Relaxed structures from a DFT study of Mg on Al's site in Al (Fm-3m)

They can include metastable forms and reference structures, such as a clean host or a free molecule. Learned potentials proposed many of the starting structures, and made any amorphous part.

A periodic cell (Al215Mg), relaxed in r2SCAN:
216
Lattice="0 11.9864 11.9864 11.9864 0 11.9864 11.9864 11.9864 0" pbc="T T T"
Mg 0 0 0
Al 2.023 2.023 0
Al 4.002 4.002 0
Al 5.993 5.993 0
Al 7.984 7.984 0
Al 9.964 9.964 0
Al 2.023 0 2.023
Al 0 2.023 2.023
Al 4.005 2.002 2.002
Al 2.002 4.005 2.002
Al 5.995 3.997 1.999
Al 3.997 5.995 1.999
Al 7.989 5.991 1.999
Al 5.991 7.989 1.999
Al 9.984 7.981 2.002
Al 7.981 9.984 2.002
Al 11.986 9.964 2.023
Al 9.964 11.986 2.023
Al 4.002 0 4.002
Al 2.002 2.002 4.005
Al 5.995 1.999 3.997
Al 0 4.002 4.002
Al 3.998 3.998 3.998
Al 7.991 3.996 3.996
Al 1.999 5.995 3.997
Al 5.993 5.993 3.996
Al 9.988 5.991 3.997
Al 3.996 7.991 3.996
Al 7.988 7.988 3.998
Al 11.986 7.984 4.002
Al 5.991 9.988 3.997
Al 9.984 9.984 4.005
Al 13.989 9.984 4.005
Al 7.984 11.986 4.002
Al 11.986 11.986 4
Al 9.984 13.989 4.005
Al 5.993 0 5.993
Al 3.997 1.999 5.995
Al 7.989 1.999 5.991
Al 1.999 3.997 5.995
Al 5.993 3.996 5.993
Al 9.988 3.997 5.991
Al 0 5.993 5.993
Al 3.996 5.993 5.993
Al 7.99 5.993 5.993
Al 11.986 5.993 5.993
Al 1.999 7.989 5.991
Al 5.993 7.99 5.993
Al 9.988 7.989 5.995
Al 13.985 7.989 5.995
Al 3.997 9.988 5.991
Al 7.989 9.988 5.995
Al 11.986 9.989 5.997
Al 15.984 9.988 5.995
Al 5.993 11.986 5.993
Al 9.989 11.986 5.997
Al 13.984 11.986 5.997
Al 7.989 13.985 5.995
Al 11.986 13.984 5.997
Al 9.988 15.984 5.995
Al 7.984 0 7.984
Al 5.991 1.999 7.989
Al 9.984 2.002 7.981
Al 3.996 3.996 7.991
Al 7.988 3.998 7.988
Al 11.986 4.002 7.984
Al 1.999 5.991 7.989
Al 5.993 5.993 7.99
Al 9.988 5.995 7.989
Al 13.985 5.995 7.989
Al 0 7.984 7.984
Al 3.998 7.988 7.988
Al 7.991 7.991 7.991
Al 11.986 7.991 7.991
Al 15.982 7.991 7.991
Al 2.002 9.984 7.981
Al 5.995 9.988 7.989
Al 9.989 9.989 7.992
Al 13.984 9.989 7.992
Al 17.978 9.988 7.989
Al 4.002 11.986 7.984
Al 7.991 11.986 7.991
Al 11.986 11.986 7.993
Al 15.982 11.986 7.991
Al 5.995 13.985 7.989
Al 9.989 13.984 7.992
Al 13.984 13.984 7.992
Al 7.991 15.982 7.991
Al 11.986 15.982 7.991
Al 9.988 17.978 7.989
Al 9.964 0 9.964
Al 7.981 2.002 9.984
Al 11.986 2.023 9.964
Al 5.991 3.997 9.988
Al 9.984 4.005 9.984
Al 13.989 4.005 9.984
Al 3.997 5.991 9.988
Al 7.989 5.995 9.988
Al 11.986 5.997 9.989
Al 15.984 5.995 9.988
Al 2.002 7.981 9.984
Al 5.995 7.989 9.988
Al 9.989 7.992 9.989
Al 13.984 7.992 9.989
Al 17.978 7.989 9.988
Al 0 9.964 9.964
Al 4.005 9.984 9.984
Al 7.992 9.989 9.989
Al 11.986 9.99 9.99
Al 15.981 9.989 9.989
Al 19.968 9.984 9.984
Al 2.023 11.986 9.964
Al 5.997 11.986 9.989
Al 9.99 11.986 9.99
Al 13.983 11.986 9.99
Al 17.976 11.986 9.989
Al 4.005 13.989 9.984
Al 7.992 13.984 9.989
Al 11.986 13.983 9.99
Al 15.981 13.984 9.989
Al 5.995 15.984 9.988
Al 9.989 15.981 9.989
Al 13.984 15.981 9.989
Al 7.989 17.978 9.988
Al 11.986 17.976 9.989
Al 9.984 19.968 9.984
Al 9.964 2.023 11.986
Al 7.984 4.002 11.986
Al 11.986 4 11.986
Al 5.993 5.993 11.986
Al 9.989 5.997 11.986
Al 13.984 5.997 11.986
Al 4.002 7.984 11.986
Al 7.991 7.991 11.986
Al 11.986 7.993 11.986
Al 15.982 7.991 11.986
Al 2.023 9.964 11.986
Al 5.997 9.989 11.986
Al 9.99 9.99 11.986
Al 13.983 9.99 11.986
Al 17.976 9.989 11.986
Al 4 11.986 11.986
Al 7.993 11.986 11.986
Al 11.986 11.986 11.986
Al 15.98 11.986 11.986
Al 19.973 11.986 11.986
Al 5.997 13.984 11.986
Al 9.99 13.983 11.986
Al 13.983 13.983 11.986
Al 17.976 13.984 11.986
Al 7.991 15.982 11.986
Al 11.986 15.98 11.986
Al 15.982 15.982 11.986
Al 9.989 17.976 11.986
Al 13.984 17.976 11.986
Al 11.986 19.973 11.986
Al 9.984 4.005 13.989
Al 7.989 5.995 13.985
Al 11.986 5.997 13.984
Al 5.995 7.989 13.985
Al 9.989 7.992 13.984
Al 13.984 7.992 13.984
Al 4.005 9.984 13.989
Al 7.992 9.989 13.984
Al 11.986 9.99 13.983
Al 15.981 9.989 13.984
Al 5.997 11.986 13.984
Al 9.99 11.986 13.983
Al 13.983 11.986 13.983
Al 17.976 11.986 13.984
Al 7.992 13.984 13.984
Al 11.986 13.983 13.983
Al 15.981 13.984 13.984
Al 19.968 13.989 13.989
Al 9.989 15.981 13.984
Al 13.984 15.981 13.984
Al 17.978 15.984 13.985
Al 11.986 17.976 13.984
Al 15.984 17.978 13.985
Al 13.989 19.968 13.989
Al 9.988 5.995 15.984
Al 7.991 7.991 15.982
Al 11.986 7.991 15.982
Al 5.995 9.988 15.984
Al 9.989 9.989 15.981
Al 13.984 9.989 15.981
Al 7.991 11.986 15.982
Al 11.986 11.986 15.98
Al 15.982 11.986 15.982
Al 9.989 13.984 15.981
Al 13.984 13.984 15.981
Al 17.978 13.985 15.984
Al 11.986 15.982 15.982
Al 15.982 15.982 15.982
Al 19.975 15.985 15.985
Al 13.985 17.978 15.984
Al 17.98 17.98 15.983
Al 15.985 19.975 15.985
Al 9.988 7.989 17.978
Al 7.989 9.988 17.978
Al 11.986 9.989 17.976
Al 9.989 11.986 17.976
Al 13.984 11.986 17.976
Al 11.986 13.984 17.976
Al 15.984 13.985 17.978
Al 13.985 15.984 17.978
Al 17.98 15.983 17.98
Al 15.983 17.98 17.98
Al 19.977 17.98 17.98
Al 17.98 19.977 17.98
Al 9.984 9.984 19.968
Al 11.986 11.986 19.973
Al 13.989 13.989 19.968
Al 15.985 15.985 19.975
Al 17.98 17.98 19.977
Al 19.975 19.975 19.975
